Relaxed structures from a DFT study of Al(CH3)3 adsorbed on Al-terminated θ-CuAl2(001) precovered with 21.9 Cu per nm²

They can include metastable forms and reference structures, such as a clean host or a free molecule. Learned potentials proposed many of the starting structures, and made any amorphous part.

A slab (Al65C3Cu56H9), relaxed in rev-vdW-DF2 with the first 48 atoms held:
133
Lattice="12.0884 0 0 0 12.0884 0 0 0 27.5" pbc="T T F"
Al 3.979 0.957 6
Al 10.023 0.957 6
Al 0.957 2.065 6
Al 7.001 2.065 6
Al 5.088 3.979 6
Al 11.132 3.979 6
Al 2.065 5.088 6
Al 8.11 5.088 6
Al 3.979 7.001 6
Al 10.023 7.001 6
Al 0.957 8.11 6
Al 7.001 8.11 6
Al 5.088 10.023 6
Al 11.132 10.023 6
Al 2.065 11.132 6
Al 8.11 11.132 6
Cu 0 0 7.218
Cu 6.044 0 7.218
Cu 3.022 3.022 7.218
Cu 9.066 3.022 7.218
Cu 0 6.044 7.218
Cu 6.044 6.044 7.218
Cu 3.022 9.066 7.218
Cu 9.066 9.066 7.218
Al 2.065 0.957 8.435
Al 8.11 0.957 8.435
Al 5.088 2.065 8.435
Al 11.132 2.065 8.435
Al 0.957 3.979 8.435
Al 7.001 3.979 8.435
Al 3.979 5.088 8.435
Al 10.023 5.088 8.435
Al 2.065 7.001 8.435
Al 8.11 7.001 8.435
Al 5.088 8.11 8.435
Al 11.132 8.11 8.435
Al 0.957 10.023 8.435
Al 7.001 10.023 8.435
Al 3.979 11.132 8.435
Al 10.023 11.132 8.435
Cu 0 0 9.653
Cu 6.044 0 9.653
Cu 3.022 3.022 9.653
Cu 9.066 3.022 9.653
Cu 0 6.044 9.653
Cu 6.044 6.044 9.653
Cu 3.022 9.066 9.653
Cu 9.066 9.066 9.653
Al 11.122 10.028 10.608
Al 2.096 5.086 10.725
Al 5.112 10.039 10.733
Al 3.983 0.961 10.827
Al 0.94 2.063 10.828
Al 5.119 3.98 10.785
Al 8.091 5.042 10.792
Al 10.084 6.988 10.789
Al 0.968 8.108 10.807
Al 2.099 11.123 10.829
Al 8.156 11.146 10.845
Al 10.043 0.949 10.871
Al 6.996 2.041 10.859
Al 11.123 3.929 10.862
Al 4.025 7.034 10.886
Al 7.139 8.059 10.857
Cu 8.995 2.937 12.124
Cu 3.069 3.051 12.116
Cu 3.082 9.07 12.148
Cu 0.001 11.943 12.109
Cu 6.037 12.074 12.066
Cu 0.093 5.884 12.156
Cu 6.06 6.059 12.17
Cu 9.27 9.078 12.165
Cu 5.487 8.566 12.631
Cu 8.525 6.66 12.668
Cu 11.83 9.483 12.807
Al 1.942 1.095 13.179
Cu 2.487 5.348 13.154
Al 7.266 10.238 13.273
Al 11.016 1.781 13.404
Al 0.797 3.672 13.426
Al 10.236 4.815 13.386
Al 4.801 1.551 13.453
Al 4.786 4.362 13.537
Al 1.377 7.597 13.473
Al 9.918 11.143 13.462
Al 7.715 1.068 13.565
Al 7.473 4.503 13.621
Al 1.798 10.531 13.642
Al 4.51 10.69 13.681
Al 10.601 7.616 13.806
Al 4.048 7.035 13.859
Al 6.781 7.383 14.326
Cu 9.044 2.893 14.567
Cu 12.069 11.785 14.608
Cu 3.148 2.881 14.735
Cu 11.995 5.886 14.838
Cu 8.733 8.872 14.871
Cu 3.247 0.362 15.1
Cu 6.113 2.921 15.081
Cu 8.878 6.106 15.126
Cu 2.953 8.918 15.117
Cu 5.883 0.114 15.232
Cu 0.368 8.873 15.277
Cu 0.989 1.788 15.417
Cu 11.247 3.477 15.363
Cu 6.301 9.599 15.443
Cu 8.239 11.286 15.372
Cu 10.155 0.855 15.557
Cu 3.859 5.152 15.681
Cu 6.278 5.389 15.736
Cu 2.063 6.764 15.729
Cu 1.503 4.315 15.8
Cu 10.527 10.304 15.817
Cu 7.803 1.497 16.102
Cu 4.853 7.578 16.082
Cu 1.664 10.855 16.125
Cu 10.482 7.673 16.28
Cu 4.242 10.536 16.264
Cu 8.249 4.055 16.48
Cu 7.375 7.59 16.641
Al 9.029 6.16 17.732
H 11.5 7.695 17.995
H 11.547 5.97 18.334
C 10.869 6.836 18.33
H 8.242 3.416 18.366
C 8.873 4.307 18.599
H 7.049 8.273 18.565
C 7.597 7.323 18.749
H 9.887 3.921 18.776
H 6.871 6.63 19.196
H 10.628 7.111 19.373
H 8.329 7.62 19.521
H 8.449 4.646 19.561

A slab (Al65C3Cu56H9), relaxed in rev-vdW-DF2 with the first 48 atoms held:
133
Lattice="12.0884 0 0 0 12.0884 0 0 0 27.5" pbc="T T F"
Al 3.979 0.957 6
Al 10.023 0.957 6
Al 0.957 2.065 6
Al 7.001 2.065 6
Al 5.088 3.979 6
Al 11.132 3.979 6
Al 2.065 5.088 6
Al 8.11 5.088 6
Al 3.979 7.001 6
Al 10.023 7.001 6
Al 0.957 8.11 6
Al 7.001 8.11 6
Al 5.088 10.023 6
Al 11.132 10.023 6
Al 2.065 11.132 6
Al 8.11 11.132 6
Cu 0 0 7.218
Cu 6.044 0 7.218
Cu 3.022 3.022 7.218
Cu 9.066 3.022 7.218
Cu 0 6.044 7.218
Cu 6.044 6.044 7.218
Cu 3.022 9.066 7.218
Cu 9.066 9.066 7.218
Al 2.065 0.957 8.435
Al 8.11 0.957 8.435
Al 5.088 2.065 8.435
Al 11.132 2.065 8.435
Al 0.957 3.979 8.435
Al 7.001 3.979 8.435
Al 3.979 5.088 8.435
Al 10.023 5.088 8.435
Al 2.065 7.001 8.435
Al 8.11 7.001 8.435
Al 5.088 8.11 8.435
Al 11.132 8.11 8.435
Al 0.957 10.023 8.435
Al 7.001 10.023 8.435
Al 3.979 11.132 8.435
Al 10.023 11.132 8.435
Cu 0 0 9.653
Cu 6.044 0 9.653
Cu 3.022 3.022 9.653
Cu 9.066 3.022 9.653
Cu 0 6.044 9.653
Cu 6.044 6.044 9.653
Cu 3.022 9.066 9.653
Cu 9.066 9.066 9.653
Al 11.122 10.028 10.608
Al 2.096 5.087 10.728
Al 5.112 10.039 10.733
Al 3.983 0.96 10.827
Al 0.939 2.063 10.827
Al 5.118 3.98 10.785
Al 8.091 5.041 10.792
Al 10.084 6.988 10.788
Al 0.967 8.108 10.807
Al 2.098 11.123 10.83
Al 8.156 11.146 10.844
Al 10.043 0.949 10.871
Al 6.996 2.041 10.859
Al 11.122 3.929 10.862
Al 4.025 7.035 10.885
Al 7.138 8.059 10.856
Cu 8.994 2.937 12.125
Cu 3.068 3.05 12.116
Cu 3.081 9.07 12.148
Cu -0.001 11.942 12.11
Cu 6.037 12.075 12.066
Cu 0.092 5.884 12.155
Cu 6.058 6.06 12.169
Cu 9.268 9.078 12.165
Cu 5.486 8.566 12.631
Cu 8.524 6.66 12.667
Cu 11.828 9.482 12.807
Al 1.941 1.095 13.178
Cu 2.483 5.344 13.161
Al 7.265 10.238 13.272
Al 11.012 1.78 13.406
Al 0.793 3.671 13.423
Al 10.235 4.815 13.385
Al 4.799 1.55 13.454
Al 4.785 4.36 13.537
Al 1.377 7.597 13.471
Al 9.917 11.142 13.464
Al 7.714 1.067 13.566
Al 7.472 4.503 13.617
Al 1.796 10.531 13.642
Al 4.508 10.691 13.68
Al 10.599 7.616 13.805
Al 4.047 7.033 13.857
Al 6.78 7.382 14.325
Cu 9.04 2.894 14.569
Cu 12.068 11.785 14.609
Cu 3.145 2.88 14.733
Cu 11.994 5.887 14.837
Cu 8.731 8.872 14.869
Cu 3.243 0.361 15.1
Cu 6.117 2.92 15.078
Cu 8.876 6.102 15.126
Cu 2.954 8.918 15.113
Cu 5.881 0.114 15.234
Cu 0.367 8.869 15.277
Cu 0.985 1.79 15.415
Cu 11.244 3.48 15.364
Cu 6.297 9.598 15.439
Cu 8.237 11.284 15.374
Cu 10.153 0.854 15.558
Cu 3.859 5.149 15.681
Cu 6.278 5.388 15.733
Cu 2.064 6.764 15.726
Cu 1.501 4.315 15.797
Cu 10.527 10.303 15.817
Cu 7.802 1.495 16.105
Cu 4.851 7.575 16.081
Cu 1.662 10.851 16.125
Cu 10.478 7.671 16.28
Cu 4.239 10.536 16.264
Cu 8.248 4.053 16.484
Cu 7.372 7.594 16.639
Al 9.017 6.164 17.731
H 11.499 7.681 17.988
H 11.528 5.961 18.349
C 10.858 6.834 18.333
H 8.211 3.426 18.373
C 8.84 4.318 18.61
H 7.094 8.32 18.586
C 7.583 7.336 18.744
H 9.849 3.931 18.81
H 6.819 6.666 19.162
H 10.619 7.124 19.372
H 8.322 7.563 19.533
H 8.398 4.666 19.561

A slab (Al65C3Cu56H9), relaxed in rev-vdW-DF2 with the first 48 atoms held:
133
Lattice="12.0884 0 0 0 12.0884 0 0 0 27.5" pbc="T T F"
Al 3.979 0.957 6
Al 10.023 0.957 6
Al 0.957 2.065 6
Al 7.001 2.065 6
Al 5.088 3.979 6
Al 11.132 3.979 6
Al 2.065 5.088 6
Al 8.11 5.088 6
Al 3.979 7.001 6
Al 10.023 7.001 6
Al 0.957 8.11 6
Al 7.001 8.11 6
Al 5.088 10.023 6
Al 11.132 10.023 6
Al 2.065 11.132 6
Al 8.11 11.132 6
Cu 0 0 7.218
Cu 6.044 0 7.218
Cu 3.022 3.022 7.218
Cu 9.066 3.022 7.218
Cu 0 6.044 7.218
Cu 6.044 6.044 7.218
Cu 3.022 9.066 7.218
Cu 9.066 9.066 7.218
Al 2.065 0.957 8.435
Al 8.11 0.957 8.435
Al 5.088 2.065 8.435
Al 11.132 2.065 8.435
Al 0.957 3.979 8.435
Al 7.001 3.979 8.435
Al 3.979 5.088 8.435
Al 10.023 5.088 8.435
Al 2.065 7.001 8.435
Al 8.11 7.001 8.435
Al 5.088 8.11 8.435
Al 11.132 8.11 8.435
Al 0.957 10.023 8.435
Al 7.001 10.023 8.435
Al 3.979 11.132 8.435
Al 10.023 11.132 8.435
Cu 0 0 9.653
Cu 6.044 0 9.653
Cu 3.022 3.022 9.653
Cu 9.066 3.022 9.653
Cu 0 6.044 9.653
Cu 6.044 6.044 9.653
Cu 3.022 9.066 9.653
Cu 9.066 9.066 9.653
Al 5.129 3.953 10.74
Al 8.113 5.053 10.74
Al 1.009 8.101 10.748
Al 5.087 10.05 10.671
Al 11.103 10.055 10.74
Al 10.014 0.929 10.823
Al 0.967 2.038 10.847
Al 11.164 3.954 10.831
Al 4.008 7.029 10.83
Al 8.143 11.108 10.819
Al 2.079 11.154 10.849
Al 3.984 0.934 10.855
Al 7.005 2.042 10.853
Al 2.122 5.11 10.85
Al 10.097 7.008 10.883
Al 7.033 8.103 10.919
Cu 3.03 3.033 12.076
Cu 9.054 2.953 12.08
Cu 6.021 6.11 12.137
Cu 3.112 9.1 12.118
Cu 6.087 12.02 12.126
Cu 12.038 12.058 12.087
Cu 0.141 5.977 12.169
Cu 9.082 8.985 12.185
Cu 11.491 8.505 12.58
Cu 8.396 6.452 12.706
Cu 5.511 9.27 12.898
Al 5.049 1.886 13.243
Al 0.807 3.635 13.196
Al 2.084 1.004 13.312
Al 10.934 1.823 13.342
Al 4.574 4.566 13.304
Al 10.263 4.857 13.298
Al 1.195 10.29 13.341
Al 7.998 1.16 13.416
Al 7.237 4.106 13.4
Al 1.486 7.652 13.502
Al 7.603 10.54 13.483
Al 4.027 11.233 13.467
Cu 2.297 5.411 13.718
Al 4.18 7.207 13.711
Al 10.359 10.595 13.658
Al 7.187 8.029 14.163
Al 9.996 7.429 14.27
Cu 3.057 3.122 14.586
Cu 9.149 3.068 14.64
Cu 0.012 12.087 14.569
Cu 3.044 9.202 14.702
Cu 6.152 0.13 14.803
Cu 6.154 5.919 14.819
Cu 0.008 6.062 14.835
Cu 12.005 8.911 15.048
Cu 5.576 3.218 15.234
Cu 11.488 3.477 15.198
Cu 3.958 1.046 15.406
Cu 2.198 11.458 15.359
Cu 8.632 11.711 15.384
Cu 1.236 1.835 15.552
Cu 3.97 5.249 15.619
Cu 5.153 8.152 15.707
Cu 9.122 9.243 15.687
Cu 10.394 1.265 15.793
Cu 9.876 5.247 15.755
Cu 2.251 7.089 15.789
Cu 6.82 9.956 15.8
Cu 7.568 1.825 15.899
Cu 4.529 10.678 15.904
Cu 1.549 4.432 15.993
Cu 7.617 4.404 16.013
Cu 8.111 6.922 16.107
Cu 10.842 10.861 16.172
Cu 10.634 7.451 16.604
Al 0.607 6.311 17.429
H 3.351 7.52 17.71
H 1.59 3.659 17.895
C 2.268 7.518 17.923
H 1.953 8.562 18.056
C 0.934 4.482 18.26
H 12.046 4.017 18.465
H 10.359 7.823 18.521
C 11.256 7.171 18.653
H 2.216 7.005 18.904
H 1.403 4.766 19.221
H 10.891 6.312 19.235
H 11.923 7.784 19.28

A slab (Al65C3Cu56H9), relaxed in rev-vdW-DF2 with the first 48 atoms held:
133
Lattice="12.0884 0 0 0 12.0884 0 0 0 27.5" pbc="T T F"
Al 3.979 0.957 6
Al 10.023 0.957 6
Al 0.957 2.065 6
Al 7.001 2.065 6
Al 5.088 3.979 6
Al 11.132 3.979 6
Al 2.065 5.088 6
Al 8.11 5.088 6
Al 3.979 7.001 6
Al 10.023 7.001 6
Al 0.957 8.11 6
Al 7.001 8.11 6
Al 5.088 10.023 6
Al 11.132 10.023 6
Al 2.065 11.132 6
Al 8.11 11.132 6
Cu 0 0 7.218
Cu 6.044 0 7.218
Cu 3.022 3.022 7.218
Cu 9.066 3.022 7.218
Cu 0 6.044 7.218
Cu 6.044 6.044 7.218
Cu 3.022 9.066 7.218
Cu 9.066 9.066 7.218
Al 2.065 0.957 8.435
Al 8.11 0.957 8.435
Al 5.088 2.065 8.435
Al 11.132 2.065 8.435
Al 0.957 3.979 8.435
Al 7.001 3.979 8.435
Al 3.979 5.088 8.435
Al 10.023 5.088 8.435
Al 2.065 7.001 8.435
Al 8.11 7.001 8.435
Al 5.088 8.11 8.435
Al 11.132 8.11 8.435
Al 0.957 10.023 8.435
Al 7.001 10.023 8.435
Al 3.979 11.132 8.435
Al 10.023 11.132 8.435
Cu 0 0 9.653
Cu 6.044 0 9.653
Cu 3.022 3.022 9.653
Cu 9.066 3.022 9.653
Cu 0 6.044 9.653
Cu 6.044 6.044 9.653
Cu 3.022 9.066 9.653
Cu 9.066 9.066 9.653
Al 2.072 5.09 10.617
Al 11.142 10.002 10.604
Al 3.975 0.963 10.791
Al 10.056 1.012 10.754
Al 0.951 2.087 10.819
Al 7.013 2.059 10.85
Al 5.121 3.961 10.797
Al 11.165 3.969 10.825
Al 8.14 5.078 10.769
Al 7.119 8.035 10.801
Al 5.122 9.986 10.83
Al 2.124 11.108 10.825
Al 8.082 11.124 10.803
Al 4.063 7.046 10.851
Al 10.089 7.045 10.876
Al 0.999 8.118 10.909
Cu 6.019 0.003 12.124
Cu 9.082 2.989 12.122
Cu 3.003 3.168 12.112
Cu 6.054 5.993 12.103
Cu 0.109 12.06 12.09
Cu 0.14 6.037 12.17
Cu 3.146 9 12.232
Cu 9.073 9.112 12.244
Cu 2.664 6.008 12.724
Cu 8.402 6.631 12.782
Cu 5.84 8.49 12.826
Al 9.819 11.523 12.839
Cu 11.71 9.613 12.87
Al 1.84 1.292 13.291
Al 4.664 1.629 13.33
Al 10.402 4.818 13.287
Al 11.105 2.001 13.465
Al 7.372 4.349 13.466
Al 4.583 4.541 13.532
Al 7.582 1.527 13.568
Al 1.108 4.099 13.611
Al 7.348 10.577 13.647
Al 10.582 7.584 13.717
Al 1.295 7.802 13.745
Al 1.753 10.635 13.657
Al 4.514 10.575 13.689
Al 4.019 7.282 14.351
Cu 11.688 11.797 14.491
Cu 9.14 3.152 14.728
Cu 6.275 6.308 14.65
Al 7.998 8.191 14.735
Cu 9.816 9.865 14.714
Cu 3.173 2.876 14.899
Cu 3.271 0.318 15.017
Cu 5.993 0.269 15.005
Cu 8.854 0.014 15.053
Cu 5.769 2.917 15.058
Cu 9.31 5.75 15.202
Cu 11.917 6.161 15.239
Cu 5.677 8.759 15.301
Cu 11.42 3.755 15.398
Cu 0.104 9.201 15.382
Cu 0.955 1.813 15.533
Cu 2.795 9.222 15.461
Cu 4.076 5.135 15.803
Cu 10.575 1.472 15.914
Cu 2.131 6.833 15.874
Cu 1.637 4.45 15.983
Cu 7.376 4.451 16.006
Cu 7.377 10.387 16.142
Cu 1.366 11.282 16.089
Cu 7.753 1.82 16.244
Cu 10.113 7.882 16.165
Cu 4.602 10.727 16.189
Cu 10.841 11.089 16.635
Cu 7.682 6.827 16.661
Al 8.674 11.948 17.637
H 7.33 2.421 18.033
H 6.66 9.748 18.056
C 7.589 10.287 18.326
C 7.808 1.513 18.489
H 11.35 11.035 18.545
H 8.328 9.528 18.622
C 10.431 11.65 18.71
H 10.794 0.554 19.013
H 6.999 1.105 19.117
H 8.59 1.939 19.138
H 7.288 10.854 19.226
H 9.973 11.157 19.587

A slab (Al65C3Cu56H9), relaxed in rev-vdW-DF2 with the first 48 atoms held:
133
Lattice="12.0884 0 0 0 12.0884 0 0 0 27.5" pbc="T T F"
Al 3.979 0.957 6
Al 10.023 0.957 6
Al 0.957 2.065 6
Al 7.001 2.065 6
Al 5.088 3.979 6
Al 11.132 3.979 6
Al 2.065 5.088 6
Al 8.11 5.088 6
Al 3.979 7.001 6
Al 10.023 7.001 6
Al 0.957 8.11 6
Al 7.001 8.11 6
Al 5.088 10.023 6
Al 11.132 10.023 6
Al 2.065 11.132 6
Al 8.11 11.132 6
Cu 0 0 7.218
Cu 6.044 0 7.218
Cu 3.022 3.022 7.218
Cu 9.066 3.022 7.218
Cu 0 6.044 7.218
Cu 6.044 6.044 7.218
Cu 3.022 9.066 7.218
Cu 9.066 9.066 7.218
Al 2.065 0.957 8.435
Al 8.11 0.957 8.435
Al 5.088 2.065 8.435
Al 11.132 2.065 8.435
Al 0.957 3.979 8.435
Al 7.001 3.979 8.435
Al 3.979 5.088 8.435
Al 10.023 5.088 8.435
Al 2.065 7.001 8.435
Al 8.11 7.001 8.435
Al 5.088 8.11 8.435
Al 11.132 8.11 8.435
Al 0.957 10.023 8.435
Al 7.001 10.023 8.435
Al 3.979 11.132 8.435
Al 10.023 11.132 8.435
Cu 0 0 9.653
Cu 6.044 0 9.653
Cu 3.022 3.022 9.653
Cu 9.066 3.022 9.653
Cu 0 6.044 9.653
Cu 6.044 6.044 9.653
Cu 3.022 9.066 9.653
Cu 9.066 9.066 9.653
Al 8.112 5.065 10.732
Al 10.059 7 10.719
Al 3.942 0.941 10.834
Al 0.949 2.074 10.825
Al 6.976 2.095 10.793
Al 5.113 3.976 10.816
Al 11.166 3.969 10.845
Al 2.089 5.056 10.753
Al 11.197 9.998 10.796
Al 5.06 10.058 10.821
Al 2.062 11.116 10.787
Al 8.105 11.178 10.842
Al 10.028 0.993 10.878
Al 4.076 7.056 10.864
Al 1.034 8.032 10.873
Al 7.086 8.098 10.852
Cu 5.93 0.047 12.115
Cu 12.054 0.025 12.116
Cu 3.04 3.001 12.086
Cu 9.095 3.093 12.087
Cu 0.066 5.989 12.128
Cu 6.122 6.026 12.104
Cu 9.161 9.21 12.121
Cu 2.995 9.047 12.193
Cu 8.486 6.621 12.623
Cu 2.454 6.499 12.683
Cu 5.424 8.447 12.678
Al 7.836 1.317 13.221
Al 1.871 1.273 13.337
Al 4.263 4.893 13.265
Al 7.121 10.165 13.31
Al 4.988 2.054 13.378
Al 11.095 2.089 13.443
Al 7.127 4.187 13.406
Al 10.262 4.845 13.392
Al 10.626 7.538 13.362
Cu 11.409 9.853 13.363
Al 9.687 11.519 13.36
Al 1.672 10.685 13.48
Al 1.089 4.157 13.569
Al 4.338 10.788 13.731
Al 1.06 8.126 13.825
Al 6.767 6.962 14.372
Al 3.802 7.689 14.42
Cu 6.171 0.091 14.632
Cu 8.909 8.832 14.576
Cu 12.023 12.045 14.617
Cu 3.015 3.066 14.707
Cu 8.978 3.107 14.755
Cu 12.06 6.053 14.885
Cu 2.927 5.618 15.148
Cu 9.294 6.353 15.14
Cu 5.664 9.054 15.138
Cu 6.707 2.464 15.268
Cu 2.567 12.081 15.346
Cu 8.491 0.548 15.414
Cu 11.198 3.779 15.423
Cu 0.923 2.038 15.524
Cu 5.006 4.203 15.547
Cu 11.059 8.217 15.713
Cu 3.033 9.647 15.654
Cu 0.636 9.962 15.704
Cu 10.178 10.727 15.708
Cu 4.488 1.464 15.801
Cu 7.326 4.972 15.79
Cu 7.564 10.435 15.839
Cu 10.623 1.435 15.886
Cu 1.609 7.571 16.075
Cu 1.289 4.364 16.216
Cu 5.215 6.66 16.27
Cu 4.939 11.051 16.399
Cu 7.625 7.861 16.456
Al 5.689 8.846 17.693
H 4.386 6.27 18.053
H 4.727 11.568 18.242
H 8.451 7.863 18.294
C 4.488 7.334 18.374
H 3.455 7.717 18.412
C 7.573 8.505 18.548
C 5.004 10.547 18.616
H 8.001 9.489 18.788
H 4.109 10.224 19.169
H 5.815 10.763 19.331
H 4.868 7.236 19.407
H 7.196 8.042 19.477
